Relaxed point defects in Hf6C5 (C2/m)

Each is one defect in a periodic cell, named by the atoms that it adds and removes. Nearby atoms may have rearranged, and its site needn't be the most stable one. Unless it was free, the lattice is the bulk crystal's, which may come from another functional.

One interstitial He atom (C25HeHf30), relaxed in r2SCAN with the lattice free:
56
Lattice="7.6194 0 -5.3601 -0.9718 -4.9251 10.7376 -1.9436 -19.7004 21.4753" pbc="T T T"
C 6.675 -1.639 -2.671
Hf 4.824 -1.713 -1.313
C 5.725 -3.269 0.012
C 2.872 -1.654 0.011
Hf 6.816 -4.925 1.237
Hf 3.751 -3.194 1.316
Hf 0.918 -1.711 1.337
C 1.905 -3.269 2.693
He 5.559 -4.925 2.996
Hf 0.056 -3.205 4.045
Hf 5.79 -6.706 4.108
Hf 2.756 -4.925 4.104
C 3.813 -6.581 5.379
C 0.966 -4.925 5.357
Hf 4.71 -8.146 6.709
Hf 1.868 -6.651 6.701
C 2.853 -8.204 8.063
C 0.003 -6.562 8.059
Hf 1.004 -8.146 9.421
Hf 3.718 -9.85 9.474
C 4.754 -11.506 10.75
C 1.894 -9.85 10.739
C -0.947 -8.212 10.758
Hf 0.083 -9.85 12.025
Hf 5.65 -13.057 12.073
Hf 2.78 -11.581 12.054
C 3.798 -13.131 13.434
C 0.933 -11.507 13.431
Hf 4.655 -14.775 14.843
Hf 1.936 -13.063 14.797
Hf -0.916 -11.57 14.782
C 2.836 -14.775 16.12
C -0.014 -13.123 16.113
Hf 3.872 -19.7 17.389
Hf 3.739 -16.48 17.447
Hf 1.019 -14.775 17.394
C 4.732 -18.061 18.805
C 1.881 -16.422 18.801
Hf -0.091 -19.7 20.207
Hf 2.88 -17.987 20.163
Hf 0.032 -16.48 20.159
C -1.921 -19.7 21.475
C 3.785 -19.7 21.49
C 0.928 -18.046 21.486
C -1.919 -16.413 21.495
Hf 4.678 -21.419 22.81
Hf 1.965 -19.7 22.767
Hf -1.026 -17.989 22.812
C 2.826 -21.344 24.172
Hf 0.965 -21.413 25.534
Hf 3.846 -22.844 25.584
Hf -2.023 -19.7 25.575
C 1.869 -22.969 26.854
C -0.986 -21.352 26.851
Hf -0.076 -22.9 28.177
C -1.94 -22.989 29.535

One interstitial Cu atom (C30CuHf36), relaxed in r2SCAN with the lattice free:
67
Lattice="0 9.8766 0 8.5732 -4.9383 0.0091 0.975 4.9383 -10.762" pbc="T T T"
C 6.686 1.668 -10.722
C 3.837 3.282 -10.745
C 0.993 4.937 -10.732
C 6.687 4.937 -10.74
C 3.837 6.593 -10.745
C 0.989 8.237 -10.725
C 6.686 8.207 -10.722
C 3.814 9.876 -10.726
C 0.989 11.515 -10.725
Hf 4.869 4.937 -9.463
Hf 2.008 9.876 -9.452
Hf 7.733 9.876 -9.466
Hf 7.59 3.223 -9.409
Hf 1.886 6.653 -9.413
Hf 7.59 6.652 -9.409
Hf 4.737 8.15 -9.415
Hf 4.737 11.601 -9.415
Hf 1.886 13.099 -9.413
C 8.593 1.644 -8.051
C 5.733 3.293 -8.054
C 5.733 6.582 -8.054
C 2.876 8.225 -8.057
C 8.593 8.231 -8.051
C 2.876 11.526 -8.057
Hf 6.736 1.713 -6.696
Hf 3.867 3.222 -6.701
Hf 0.883 4.937 -6.651
Hf 3.867 6.653 -6.701
Hf 1.015 8.15 -6.699
Hf 6.736 8.161 -6.696
Hf 3.744 9.876 -6.662
Hf 1.015 11.601 -6.699
Hf 6.593 4.937 -6.639
C 7.639 -0.001 -5.365
C 4.764 1.638 -5.389
C 1.915 3.282 -5.369
C 7.64 3.268 -5.383
C 4.76 4.937 -5.382
C 1.915 6.593 -5.369
C 7.64 6.607 -5.383
C 4.764 8.237 -5.389
C 1.939 9.876 -5.388
Hf 5.815 -0.001 -4.087
Hf 5.64 3.154 -4.084
Hf 2.955 4.937 -4.089
Hf 8.726 4.937 -4.126
Hf 5.64 6.721 -4.084
Hf 8.533 -1.721 -4.041
Hf 2.815 1.72 -4.043
Hf 8.533 1.719 -4.041
Hf 2.815 8.155 -4.043
C 6.675 -1.628 -2.671
C 6.675 1.626 -2.671
C 0.978 1.658 -2.677
C 3.8 3.278 -2.675
Cu 6.675 4.937 -2.671
C 3.8 6.596 -2.675
C 0.978 8.217 -2.677
Hf 7.711 -3.156 -1.259
Hf 4.818 -1.721 -1.302
Hf 1.823 -0.001 -1.263
Hf 7.536 -0.001 -1.256
Hf 4.818 1.719 -1.302
Hf 1.963 3.217 -1.309
Hf 7.711 3.154 -1.259
Hf 1.963 6.658 -1.309
Hf 4.624 4.937 -1.217

One interstitial F atom (C30FHf36), relaxed in r2SCAN with the lattice free:
67
Lattice="0 9.847 0 8.5452 -4.9235 0.0073 0.974 4.9235 -10.7307" pbc="T T T"
Hf 4.863 4.907 -9.464
Hf 2.015 9.831 -9.457
Hf 7.711 9.831 -9.458
Hf 7.581 3.198 -9.411
Hf 1.889 6.617 -9.418
Hf 7.581 6.617 -9.411
Hf 4.73 8.115 -9.414
Hf 4.73 11.546 -9.414
Hf 1.889 13.044 -9.418
C 8.574 1.626 -8.055
C 5.726 3.265 -8.056
C 5.726 6.549 -8.056
C 2.878 8.183 -8.059
C 8.574 8.188 -8.055
C 2.878 11.478 -8.059
Hf 6.72 1.693 -6.7
Hf 3.866 3.197 -6.7
Hf 0.892 4.907 -6.654
Hf 6.589 4.907 -6.654
Hf 3.866 6.617 -6.7
Hf 1.025 8.115 -6.705
Hf 6.72 8.121 -6.7
Hf 3.741 9.831 -6.661
Hf 1.025 11.546 -6.705
C 7.617 -0.016 -5.372
C 4.765 1.627 -5.38
C 1.923 3.254 -5.378
C 7.615 3.258 -5.361
C 4.78 4.907 -5.363
C 1.923 6.56 -5.378
C 7.615 6.556 -5.361
C 4.765 8.187 -5.38
C 1.93 9.831 -5.384
Hf 8.521 -1.726 -4.053
Hf 5.801 -0.016 -4.1
Hf 2.822 1.698 -4.059
Hf 8.521 1.694 -4.053
Hf 5.649 3.158 -4.084
Hf 2.948 4.907 -4.1
Hf 8.696 4.907 -4.127
Hf 5.649 6.656 -4.084
Hf 2.822 8.116 -4.059
C 6.663 -1.667 -2.69
C 0.957 1.62 -2.696
C 6.663 1.634 -2.69
C 3.824 3.271 -2.692
F 6.663 4.907 -2.69
C 3.824 6.544 -2.692
C 0.957 8.194 -2.696
Hf 7.678 -3.191 -1.297
Hf 4.805 -1.726 -1.328
Hf 1.833 -0.016 -1.288
Hf 7.525 -0.016 -1.28
Hf 4.805 1.694 -1.328
Hf 1.959 3.193 -1.329
Hf 7.678 3.158 -1.297
Hf 4.631 4.907 -1.254
Hf 1.959 6.621 -1.329
C 5.709 -0.016 -0.008
C 2.859 1.637 -0.009
C 0.016 3.263 -0.008
C 5.712 3.258 -0.02
C 2.851 4.907 -0.004
C 8.547 4.907 -0.017
C 0.016 6.551 -0.008
C 5.712 6.556 -0.02
C 2.859 8.177 -0.009

One interstitial O atom (C30Hf36O), relaxed in r2SCAN with the lattice free:
67
Lattice="0 9.8332 0 8.5259 -4.9166 0.0089 0.9698 4.9166 -10.7182" pbc="T T T"
Hf 7.558 3.204 -9.402
Hf 4.841 4.916 -9.443
Hf 1.868 6.626 -9.409
Hf 7.558 6.627 -9.402
Hf 4.716 8.126 -9.403
Hf 2.004 9.832 -9.449
Hf 7.679 9.832 -9.426
Hf 4.716 11.539 -9.403
Hf 1.868 13.039 -9.409
C 8.548 1.64 -8.037
C 5.702 3.275 -8.036
C 5.702 6.556 -8.036
C 2.862 8.192 -8.041
C 8.548 8.192 -8.037
C 2.862 11.472 -8.041
Hf 6.692 1.711 -6.671
Hf 3.857 3.206 -6.673
Hf 3.857 6.626 -6.673
Hf 1.009 8.126 -6.679
Hf 6.692 8.121 -6.671
Hf 1.009 11.539 -6.679
Hf 0.884 4.916 -6.639
Hf 6.571 4.916 -6.648
Hf 3.72 9.832 -6.633
C 7.589 -0.001 -5.355
C 4.751 1.646 -5.364
C 1.91 3.262 -5.362
C 4.755 4.916 -5.356
C 1.91 6.57 -5.362
C 4.751 8.186 -5.364
C 1.916 9.832 -5.362
C 7.592 3.266 -5.348
C 7.592 6.565 -5.348
Hf 5.774 -0.001 -4.081
Hf 2.926 4.916 -4.088
Hf 8.599 4.916 -4.058
Hf 8.498 -1.701 -4.037
Hf 2.811 1.706 -4.042
Hf 8.498 1.699 -4.037
Hf 5.667 3.235 -4.018
Hf 5.667 6.596 -4.018
Hf 2.811 8.125 -4.042
C 6.64 -1.644 -2.678
C 0.952 1.636 -2.684
C 6.64 1.642 -2.678
C 3.802 3.279 -2.68
O 6.64 4.916 -2.678
C 3.802 6.552 -2.68
C 0.952 8.196 -2.684
Hf 7.613 -3.237 -1.337
Hf 4.782 -1.701 -1.318
Hf 1.828 -0.001 -1.276
Hf 7.506 -0.001 -1.274
Hf 4.782 1.699 -1.318
Hf 1.944 3.209 -1.322
Hf 7.613 3.235 -1.337
Hf 4.681 4.916 -1.297
Hf 1.944 6.622 -1.322
C 5.688 -3.268 -0.007
C 5.691 -0.001 0
C 2.845 1.653 -0.002
C 0.004 3.269 0
C 5.688 3.266 -0.007
C 2.839 4.916 -0.002
C 8.525 4.916 0.001
C 0.004 6.562 0
C 2.845 8.178 -0.002

One interstitial H atom (C30HHf36), relaxed in r2SCAN with the lattice free:
67
Lattice="0 9.8354 0 8.5372 -4.9177 0.009 0.971 4.9177 -10.7244" pbc="T T T"
Hf 4.856 4.901 -9.455
Hf 2.01 9.819 -9.461
Hf 7.701 9.819 -9.454
Hf 7.573 3.194 -9.409
Hf 1.883 6.609 -9.414
Hf 7.573 6.609 -9.409
Hf 4.727 8.109 -9.411
Hf 4.727 11.529 -9.411
Hf 1.883 13.029 -9.414
C 5.719 3.26 -8.051
C 5.719 6.542 -8.051
C 2.873 8.176 -8.054
C 2.873 11.462 -8.054
C 8.565 1.625 -8.048
C 8.565 8.178 -8.048
Hf 6.711 1.691 -6.69
Hf 3.863 3.193 -6.694
Hf 0.891 4.901 -6.653
Hf 3.863 6.609 -6.694
Hf 1.02 8.109 -6.697
Hf 6.711 8.111 -6.69
Hf 1.02 11.529 -6.697
Hf 6.582 4.901 -6.645
Hf 3.737 9.819 -6.648
C 7.611 -0.016 -5.367
C 4.763 1.634 -5.372
C 1.919 3.249 -5.373
C 7.609 3.251 -5.364
C 4.768 4.901 -5.365
C 1.919 6.553 -5.373
C 7.609 6.551 -5.364
C 4.763 8.168 -5.372
C 1.921 9.819 -5.375
Hf 5.795 -0.016 -4.092
Hf 2.819 1.694 -4.052
Hf 5.655 3.176 -4.062
Hf 2.948 4.901 -4.094
Hf 8.656 4.901 -4.102
Hf 5.655 6.626 -4.062
Hf 2.819 8.109 -4.052
Hf 8.51 -1.726 -4.047
Hf 8.51 1.693 -4.047
C 6.656 -1.66 -2.687
C 0.962 1.622 -2.694
C 6.656 1.628 -2.687
C 3.814 3.263 -2.69
H 6.656 4.901 -2.687
C 3.814 6.54 -2.69
C 0.962 8.18 -2.694
Hf 7.658 -3.209 -1.313
Hf 4.803 -1.726 -1.328
Hf 1.828 -0.016 -1.289
Hf 7.518 -0.016 -1.283
Hf 4.803 1.693 -1.328
Hf 1.957 3.191 -1.332
Hf 7.658 3.176 -1.313
Hf 4.657 4.901 -1.273
Hf 1.957 6.611 -1.332
C 5.702 -0.016 -0.008
C 2.857 1.636 -0.011
C 0.013 3.251 -0.012
C 5.704 3.251 -0.011
C 2.855 4.901 -0.009
C 0.013 6.552 -0.012
C 5.704 6.551 -0.011
C 2.857 8.167 -0.011
C 0.007 9.819 -0.019
